Relaxed crystal structures

Pb2ZnO2Cl2 (C2/m), relaxed in r2SCAN+rVV10:
{"group": "C2/m", "cell": {"a": 11.461, "b": 3.786, "c": 7.493, "beta": 121.8}, "sites": [["Pb", "4i", 0.1871, 0, 0.7551], ["Zn", "2a", 0, 0, 0], ["O", "4i", 0.1821, 0, 0.063], ["Cl", "4i", 0.4378, 0, 0.7089]]}

ZnN2H4Te (P21), relaxed in r2SCAN+rVV10:
{"group": "P2_1", "cell": {"a": 4.188, "b": 6.849, "c": 7.224, "beta": 99.5}, "sites": [["Zn", "2a", 0.2317, 0, 0.4484], ["N", "2a", 0.165, 0.8788, 0.1809], ["N", "2a", 0.3928, 0.9531, 0.0681], ["H", "2a", 0.0718, 0.3983, 0.8819], ["H", "2a", 0.203, 0.7319, 0.1967], ["H", "2a", 0.2943, 0.9363, 0.9297], ["H", "2a", 0.4053, 0.1002, 0.0921], ["Te", "2a", 0.2148, 0.3742, 0.3699]]}

LiZnCl3 (Cmc21), relaxed in r2SCAN+rVV10:
{"group": "Cmc2_1", "cell": {"a": 3.667, "b": 19.07, "c": 6.088}, "sites": [["Li", "4a", 0, 0.1768, 0], ["Zn", "4a", 0, 0.3881, 0.0497], ["Cl", "4a", 0, 0.0567, 0.6956], ["Cl", "4a", 0, 0.2826, 0.2286], ["Cl", "4a", 0, 0.3863, 0.6863]]}

LiZnCl3 (C2/m), relaxed in r2SCAN+rVV10:
{"group": "C2/m", "cell": {"a": 11.998, "b": 6.992, "c": 6.497, "beta": 123.7}, "sites": [["Li", "4g", 0, 0.2517, 0], ["Zn", "4i", 0.3514, 0, 0.2679], ["Cl", "4i", 0.1609, 0, 0.2457], ["Cl", "4i", 0.3321, 0, -0.0964], ["Cl", "4h", 0, 0.2558, 0.5]]}

LiZnCl3 (P-1), no spin, relaxed in r2SCAN+rVV10:
{"group": "P-1", "cell": {"a": 6.956, "b": 6.821, "c": 6.745, "alpha": 88.5, "beta": 119.39, "gamma": 122.27}, "sites": [["Li", "2i", 0.0178, 0.2484, 0.0862], ["Zn", "2i", 0.692, 0.3663, 0.2668], ["Cl", "2i", 0.3165, 0.11, 0.2602], ["Cl", "2i", 0.6538, 0.3725, 0.9187], ["Cl", "2i", -0.0034, 0.256, 0.4421]]}
